Relaxed crystal structures

Pb2BrCl3 (Pmn21), relaxed in r2SCAN+rVV10:
{"group": "Pmn2_1", "cell": {"a": 4.55, "b": 7.662, "c": 9.133}, "sites": [["Pb", "2a", 0, 0.9962, 0.104], ["Pb", "2a", 0, 0.492, 0.4059], ["Br", "2a", 0, 0.7827, 0.8269], ["Cl", "2a", 0, 0.2639, 0.6564], ["Cl", "2a", 0, 0.8825, 0.4271], ["Cl", "2a", 0, 0.4016, 0.0733]]}

Pb2BrCl3 (Pmn21), relaxed in r2SCAN+rVV10:
{"group": "Pmn2_1", "cell": {"a": 4.56, "b": 7.754, "c": 9.322}, "sites": [["Pb", "2a", 0, 0.9916, 0.085], ["Pb", "2a", 0, 0.4691, 0.4058], ["Cl", "2a", 0, 0.7746, 0.8339], ["Cl", "2a", 0, 0.2523, 0.6445], ["Br", "2a", 0, 0.8763, 0.4094], ["Cl", "2a", 0, 0.4082, 0.075]]}

Pb2AlBr7 (P31m), relaxed in r2SCAN+rVV10:
{"group": "P31m", "cell": {"a": 7.928, "c": 6.434}, "sites": [["Pb", "2b", "1/3", "2/3", 0.239], ["Al", "1a", 0, 0, 0.1169], ["Br", "1a", 0, 0, 0.4649], ["Br", "3c", 0.2709, 0, -0.0268], ["Br", "3c", 0.5339, 0, 0.5]]}

Pb2BrCl3 (Pmc21), relaxed in r2SCAN+rVV10:
{"group": "Pmc2_1", "cell": {"a": 4.482, "b": 7.558, "c": 10.606}, "sites": [["Pb", "2a", 0, 0.8946, 0.162], ["Pb", "2b", 0.5, 0.6097, 0.8317], ["Br", "2a", 0, 0.6403, 0.3933], ["Cl", "2b", 0.5, 0.8758, 0.6192], ["Cl", "2a", 0, 0.1364, 0.3871], ["Cl", "2b", 0.5, 0.364, 0.6069]]}

Pb2BrCl3 (Pmc21), relaxed in r2SCAN+rVV10:
{"group": "Pmc2_1", "cell": {"a": 4.573, "b": 9.334, "c": 7.712}, "sites": [["Pb", "2a", 0, 0.8269, 0.235], ["Pb", "2b", 0.5, 0.6508, 0.7711], ["Cl", "2a", 0, 0.5809, 0.0244], ["Cl", "2b", 0.5, 0.8915, 0.9983], ["Br", "2a", 0, 0.1641, 0.1505], ["Cl", "2b", 0.5, 0.333, 0.8665]]}

Pb2AlBr7 (P1), relaxed in r2SCAN+rVV10:
{"group": "P1", "cell": {"a": 5.98, "b": 6.686, "c": 9.485, "alpha": 87.67, "beta": 93.53, "gamma": 109.6}, "sites": [["Pb", "1a", 0.98, 0.98, 0.195], ["Pb", "1a", 0.2877, 0.082, 0.8507], ["Al", "1a", 0.169, 0.63, 0.5152], ["Br", "1a", -0.0139, -0.1306, 0.5769], ["Br", "1a", 0.3836, 0.5593, 0.7092], ["Br", "1a", 0.4194, -0.1869, 0.342], ["Br", "1a", -0.125, 0.3467, 0.418], ["Br", "1a", 0.3999, 0.2982, 0.121], ["Br", "1a", 0.8143, 0.1155, 0.9178], ["Br", "1a", 0.0696, 0.6986, 1.006]]}

Pb2AlBr7 (P1), relaxed in r2SCAN:
{"group": "P1", "cell": {"a": 5.992, "b": 5.957, "c": 11.631, "alpha": 68.07, "beta": 103.57, "gamma": 98.4}, "sites": [["Pb", "1a", 0.98, 0.98, 0.195], ["Pb", "1a", 0.2315, 0.886, 0.9218], ["Al", "1a", 0.0699, 0.6798, 0.5726], ["Br", "1a", 0.886, 0.8155, 0.6864], ["Br", "1a", 0.3315, 0.3998, 0.7079], ["Br", "1a", 0.2797, 1.0054, 0.4517], ["Br", "1a", 0.8004, 0.5379, 0.4341], ["Br", "1a", 0.4493, 0.0885, 0.1217], ["Br", "1a", 0.8533, 0.1204, 0.9118], ["Br", "1a", 0.0361, 0.5229, 0.1355]]}

Pb2GaBr6Cl (P1), relaxed in r2SCAN+rVV10:
{"group": "P1", "cell": {"a": 6.736, "b": 4.391, "c": 11.747, "alpha": 79.05, "beta": 113.02, "gamma": 108.79}, "sites": [["Pb", "1a", 0.98, 0.98, 0.195], ["Pb", "1a", 0.2472, 0.754, 0.9218], ["Ga", "1a", 0.121, 0.6472, 0.5579], ["Br", "1a", 0.8918, 0.7498, 0.6451], ["Br", "1a", 0.3855, 0.4533, 0.7329], ["Br", "1a", 0.3476, 0.0608, 0.4672], ["Br", "1a", 0.8534, 0.3658, 0.3843], ["Br", "1a", 0.6028, 0.3685, 0.0634], ["Br", "1a", 0.9284, 0.1072, 0.9203], ["Cl", "1a", 0.2589, 0.6373, 0.1821]]}
